Crystal record: AgHg2LaBi2 (P-3m1)

AgHg2LaBi2 was modelled from NaLi2LaBi2 (P-3m1; itself a constructed crystal) by replacing Na by Ag, then replacing Li by Hg.

Structure relaxed by PBEsol in the program VASP. Relaxed separately: the machine-learned potential MACE-MPA-0 and r2SCAN (GPAW).

Computing times, on virtual CPUs of a shared Intel Xeon server
Method | k-points | One run
PBEsol (VASP) | 10×10×5 | not given
r2SCAN (GPAW) | 10×10×5 | 4 min on 8 CPUs
TASK (VASP) | 10×10×5 | not given
HSE12s (VASP) | 6×6×3 | not given
HSE06 (VASP) | 10×10×6 | not given
MACE-MPA-0 | n/a | under 1 s on 1 CPU
One run is the wall time to compute the 6-atom cell from scratch, at fixed geometry with those k-points, plus any analysis of its bands, orbitals and charges, which differs between methods. HSE06 (VASP) takes its exact exchange from every second k-point along each axis.

An atom moved by 1.2 Å as the cell relaxed, so its bonds may not be those that it was built with.

The crystal is trigonal (P-3m1). Its primitive cell in POSCAR format:
AgHg2LaBi2
1.0
5.0135 0 0
-2.5067 4.3418 0
0 0 7.1268
Hg Ag La Bi
2 1 1 2
Direct
0.3333 0.6667 0.3085
0.6667 0.3333 0.6915
0 0 0
0 0 0.5
0.3333 0.6667 0.8324
0.6667 0.3333 0.1676

At 0 K, MACE-MPA-0 finds it unstable against strain.

Property | PBEsol | MACE-MPA-0 | r2SCAN
Formation energy (eV/atom) | −0.330 | −0.273 | −0.309
Volume per atom (Å³) | 25.86 | 27.96 | 27.28

It has no band gap in PBEsol. It has none in HSE06 either. Local-orbital vdW-DF-C09 in the program SIESTA disagrees on the formation energy, giving −0.467 eV/atom.